Relaxed structures: P6/mmm LaCu2(10-11) on Fm-3m KF(100)

5 cells of LaCu2(10-11) on 8 of KF(100), with [10-1-2] along [010]; the film is strained by −1.3% and −1.5% in the plane and +2.2% along its normal. The learned potential PET-MAD placed the film on the substrate, for up to three pairs of terminations. DFT then relaxed up to 6 Å on each side of the interface, with the rest of the substrate held and the rest of the film rigid, and the same atoms of each slab alone.

The interface (50 Cu, 56 F, 56 K and 25 La atoms), relaxed in r2SCAN+rVV10:
187
Lattice="-7.4622 7.4622 0 -3.7311 -11.1933 0 0 0 43.2" pbc="T T F"
K -3.731 -7.463 6.834
K -7.462 -3.731 6.834
K -3.731 -3.731 6.834
K -7.462 0 6.834
K -3.731 0 6.834
K 0 0 6.834
K -7.462 3.731 6.834
K -3.731 3.731 6.834
F -5.597 -5.598 6.857
F -1.866 -5.598 6.857
F -9.328 -1.867 6.857
F -5.597 -1.867 6.857
F -1.866 -1.867 6.857
F -5.597 1.864 6.857
F -1.866 1.864 6.857
F -5.597 5.595 6.857
K -5.588 -9.32 9.48
F -7.459 -7.457 9.468
F -3.728 -7.457 9.468
K -9.319 -5.589 9.48
K -5.588 -5.589 9.48
F -11.19 -3.726 9.468
F -7.459 -3.726 9.468
F -3.727 -3.726 9.468
K -9.319 -1.858 9.48
K -5.588 -1.858 9.48
K -1.857 -1.858 9.48
F -7.459 0.005 9.468
F -3.727 0.005 9.468
K -9.319 1.873 9.48
K -5.588 1.873 9.48
F -7.459 3.736 9.468
K -3.731 -7.462 12.124
F -5.597 -5.597 12.124
F -1.866 -5.597 12.124
K -7.462 -3.731 12.124
K -3.731 -3.731 12.124
F -9.328 -1.866 12.124
F -5.597 -1.866 12.124
F -1.866 -1.866 12.124
K -7.462 0 12.124
K -3.731 0 12.124
K 0 0 12.124
F -5.597 1.866 12.124
F -1.866 1.866 12.124
K -7.462 3.731 12.124
K -3.731 3.731 12.124
F -5.597 5.597 12.124
F -3.731 -7.462 14.762
K -5.597 -5.597 14.762
K -1.866 -5.597 14.762
F -7.462 -3.731 14.762
F -3.731 -3.731 14.762
K -9.328 -1.866 14.762
K -5.597 -1.866 14.762
K -1.866 -1.866 14.762
F -7.462 0 14.762
F -3.731 0 14.762
F 0 0 14.762
K -5.597 1.866 14.762
K -1.866 1.866 14.762
F -7.462 3.731 14.762
F -3.731 3.731 14.762
K -5.597 5.597 14.762
K -3.731 -7.462 17.401
F -5.597 -5.597 17.401
F -1.866 -5.597 17.401
K -7.462 -3.731 17.401
K -3.731 -3.731 17.401
F -9.328 -1.866 17.401
F -5.597 -1.866 17.401
F -1.866 -1.866 17.401
K -7.462 0 17.401
K -3.731 0 17.401
K 0 0 17.401
F -5.597 1.866 17.401
F -1.866 1.866 17.401
K -7.462 3.731 17.401
K -3.731 3.731 17.401
F -5.597 5.597 17.401
F -3.629 -7.485 20.002
F -7.431 -3.824 20.01
K -1.835 -1.904 19.966
F -7.381 3.649 19.999
F -3.747 -11.11 20.082
K -5.599 -9.248 20.092
K -5.56 -5.688 20.068
K -1.907 -5.506 20.059
F -3.825 -3.712 20.069
K -9.23 -1.898 20.055
F -3.68 -0.033 20.073
F -7.492 0.086 20.093
K -5.523 1.792 20.064
F -3.818 3.766 20.094
K -5.682 5.629 20.051
K -5.66 -1.841 20.154
F -1.729 -2.091 22.405
K -3.345 -7.512 22.599
K -7.425 -4.188 22.6
K -7.417 3.648 22.607
F -5.467 -5.984 22.715
F -8.972 -2.01 22.683
K -3.196 -0.167 22.709
K -3.713 -10.869 22.764
F -5.517 -8.97 22.789
K -4.036 -3.609 22.774
K -7.486 0.198 22.768
K -3.941 3.709 22.769
F -2.002 -5.315 22.906
F -5.188 1.418 22.908
F -5.9 5.676 22.901
F -6.107 -2.001 22.959
La -5.346 -7.503 25.304
La -7.436 -2.164 25.27
La -2.164 -4.697 25.429
La -4.726 0.92 25.448
La -6.542 5.834 25.437
Cu -7.434 -5.103 25.836
Cu -4.484 -2.112 25.82
Cu -9.878 -0.084 25.83
Cu -1.669 0.725 25.804
Cu -6.796 3.003 25.868
Cu -2.177 -1.591 26.117
Cu -5.176 -4.411 26.188
Cu -10.546 -2.351 26.169
Cu -7.576 0.701 26.261
Cu -4.486 3.786 26.269
Cu -3.699 -6.108 27.529
Cu -8.862 -3.814 27.533
Cu -5.913 -0.866 27.548
Cu -2.926 2.13 27.548
Cu -8.142 4.361 27.584
La -6.674 -6.026 28.441
La -3.71 -3.033 28.402
La -8.958 -0.843 28.432
La -0.761 -0.066 28.397
Cu -4.524 -8.226 28.504
Cu -6.746 -2.99 28.507
Cu -9.027 2.212 28.539
La -5.977 2.184 28.496
Cu -5.99 5.245 28.538
Cu -3.803 0.02 28.555
Cu -3.433 -9.32 30.538
Cu -5.671 -4.097 30.538
Cu -2.687 -1.112 30.538
Cu -7.91 1.127 30.538
Cu -4.925 4.112 30.538
La -3.502 -6.265 31
La -8.726 -4.026 31
La -5.741 -1.041 31
La -2.756 1.944 31
La -7.98 4.182 31
Cu -6.561 -6.194 31.46
Cu -3.576 -3.209 31.46
Cu -8.799 -0.971 31.46
Cu -0.591 -0.225 31.46
Cu -5.814 2.014 31.46
Cu -5.401 -7.349 33.356
Cu -2.416 -4.364 33.356
Cu -7.639 -2.126 33.356
Cu -4.654 0.859 33.356
Cu -6.893 6.083 33.356
La -3.221 -9.534 33.586
La -5.46 -4.31 33.586
La -2.475 -1.325 33.586
La -7.699 0.913 33.586
La -4.714 3.898 33.586
Cu -3.327 -6.439 34.372
Cu -8.551 -4.201 34.372
Cu -5.566 -1.216 34.372
Cu -2.581 1.769 34.372
Cu -7.805 4.008 34.372
Cu -7.074 -5.676 35.814
Cu -4.09 -2.691 35.814
Cu -9.313 -0.452 35.814
Cu -1.105 0.294 35.814
Cu -6.328 2.533 35.814
Cu -4.855 -4.915 36.36
Cu -10.079 -2.676 36.36
Cu -1.87 -1.93 36.36
Cu -7.094 0.309 36.36
Cu -4.109 3.294 36.36
La -4.872 -7.881 36.456
La -1.888 -4.896 36.456
La -7.111 -2.657 36.456
La -4.126 0.328 36.456
La -6.365 5.551 36.456

The strained slab of P6/mmm LaCu2(10-11) alone (50 Cu and 25 La atoms), relaxed in r2SCAN+rVV10:
75
Lattice="-7.4622 7.4622 0 -3.7311 -11.1933 0 0 0 24" pbc="T T F"
Cu -7.086 -5.622 6.385
Cu -4.101 -2.637 6.384
Cu -9.325 -0.398 6.385
Cu -1.116 0.348 6.385
Cu -6.34 2.586 6.384
La -4.877 -7.834 6.613
La -1.891 -4.849 6.614
La -7.115 -2.61 6.614
La -4.13 0.375 6.614
La -6.369 5.598 6.614
Cu -4.939 -4.783 7.048
Cu -10.163 -2.544 7.048
Cu -1.954 -1.798 7.048
Cu -7.178 0.441 7.048
Cu -4.193 3.426 7.048
Cu -3.676 -6.06 8.751
Cu -8.9 -3.822 8.751
Cu -5.915 -0.837 8.751
Cu -2.93 2.148 8.751
Cu -8.154 4.387 8.751
La -6.759 -5.964 9.314
La -3.774 -2.979 9.313
La -8.998 -0.74 9.313
La -0.789 0.006 9.314
La -6.013 2.245 9.313
Cu -4.58 -8.142 9.722
Cu -6.819 -2.918 9.722
Cu -3.834 0.066 9.722
Cu -9.057 2.305 9.722
Cu -6.072 5.29 9.722
Cu -3.364 -9.379 11.545
Cu -5.602 -4.156 11.545
Cu -2.617 -1.171 11.545
Cu -7.841 1.068 11.545
Cu -4.856 4.053 11.545
La -3.433 -6.324 12.007
La -8.657 -4.085 12.007
La -5.672 -1.1 12.007
La -2.687 1.885 12.007
La -7.91 4.123 12.007
Cu -6.491 -6.253 12.467
Cu -3.506 -3.268 12.467
Cu -8.73 -1.03 12.467
Cu -0.522 -0.283 12.467
Cu -5.745 1.955 12.467
Cu -5.332 -7.408 14.364
Cu -2.347 -4.423 14.364
Cu -7.57 -2.185 14.364
Cu -4.585 0.8 14.364
Cu -6.824 6.024 14.364
La -5.391 -4.369 14.593
La -10.614 -2.13 14.593
La -2.406 -1.384 14.593
La -7.63 0.855 14.593
La -4.645 3.84 14.593
Cu -3.258 -6.498 15.379
Cu -8.482 -4.259 15.379
Cu -5.497 -1.275 15.379
Cu -2.512 1.71 15.379
Cu -7.736 3.949 15.379
Cu -7.005 -5.735 16.821
Cu -4.021 -2.75 16.821
Cu -9.244 -0.511 16.821
Cu -1.036 0.235 16.821
Cu -6.259 2.474 16.821
Cu -4.786 -4.974 17.367
Cu -10.009 -2.735 17.367
Cu -1.801 -1.989 17.367
Cu -7.024 0.25 17.367
Cu -4.04 3.235 17.367
La -4.803 -7.94 17.463
La -1.819 -4.955 17.463
La -7.042 -2.716 17.463
La -4.057 0.269 17.463
La -6.296 5.492 17.463
